Relaxed structures: P21/m TaSe3(001) on Pm-3m YZn(110)

1 cell of TaSe3(001) on 2 of YZn(110), with [010] along [001]; the film is strained by +1.8% and +1.1% in the plane and +0.2% along its normal. The learned potential PET-MAD placed the film on the substrate, for up to three pairs of terminations. DFT then relaxed up to 6 Å on each side of the interface, with the rest of the substrate held and the rest of the film rigid, and the same atoms of each slab alone.

The interface (24 Se, 8 Ta, 10 Y and 10 Zn atoms), relaxed in r2SCAN+rVV10:
52
Lattice="3.5529 0 0 0 10.0492 0 0 0 44.8" pbc="T T F"
Y 3.55 5.019 7.108
Y 3.55 10.044 7.108
Zn 1.774 2.506 7.162
Zn 1.774 7.53 7.162
Zn 1.78 -0.001 9.553
Y 0.004 2.509 9.603
Zn 1.78 5.024 9.553
Y 0.004 7.534 9.603
Y 0 0 12.094
Zn 1.776 2.512 12.094
Y 0 5.025 12.094
Zn 1.776 7.537 12.094
Y 0.001 7.512 14.483
Y 0.001 2.49 14.56
Zn 1.777 4.979 14.726
Zn 1.777 9.979 14.655
Zn 1.777 7.646 16.748
Zn 1.777 2.654 16.931
Y 0 0.016 17.199
Y 0 5.247 17.234
Se 1.776 4.038 19.09
Se 3.552 7.642 19.326
Se 1.776 0.454 19.375
Ta 3.552 2.308 20.112
Ta 1.777 8.331 21.31
Se 1.775 3.123 21.833
Se 0 0.141 22.038
Se 0 6.518 21.972
Se 1.779 8.442 24.108
Se 1.774 2.153 24.233
Se 0.002 5.566 24.508
Ta 3.552 0.237 24.816
Ta 1.779 6.512 26.207
Se 1.779 1.199 26.532
Se 0 8.413 26.805
Se 0.002 4.86 27.296
Se 1.777 6.824 28.997
Se 1.78 3.271 29.484
Se 0.002 0.435 29.761
Ta 0 5.174 30.088
Ta 1.777 1.405 31.473
Se 1.777 6.114 31.794
Se 0.001 9.545 32.055
Se 0.001 3.247 32.186
Se 1.78 1.477 34.212
Se 1.779 5.237 34.388
Se 0.004 8.6 34.573
Ta 0.002 3.324 34.922
Ta 1.783 9.59 36.235
Se 1.779 4.202 36.649
Se 0.002 1.429 36.898
Se 3.551 8.428 37.696

The strained slab of P21/m TaSe3(001) alone (24 Se and 8 Ta atoms), relaxed in r2SCAN+rVV10:
32
Lattice="3.5529 0 0 0 10.0492 0 0 0 33.6" pbc="T T F"
Se 1.775 3.116 7.229
Se 1.776 0.078 8.033
Se 0 7.414 8.268
Ta 3.553 1.954 8.688
Ta 1.777 8.213 10.006
Se 1.776 2.941 10.358
Se 0 6.328 10.596
Se 0 0.022 10.725
Se 1.78 8.333 12.753
Se 1.775 2.044 12.878
Se 0.003 5.457 13.153
Ta 0 0.128 13.461
Ta 1.78 6.402 14.851
Se 1.78 1.09 15.176
Se 0.001 8.303 15.45
Se 0.003 4.75 15.941
Se 1.778 6.714 17.642
Se 1.781 3.162 18.129
Se 0.003 0.326 18.405
Ta 0.001 5.064 18.733
Ta 1.778 1.296 20.118
Se 1.778 6.005 20.439
Se 0.002 9.435 20.7
Se 0.002 3.138 20.831
Se 1.781 1.368 22.857
Se 1.78 5.128 23.033
Se 0.005 8.49 23.218
Ta 0.003 3.215 23.567
Ta 1.784 9.481 24.88
Se 1.78 4.092 25.294
Se 0.004 1.32 25.542
Se 3.552 8.318 26.341
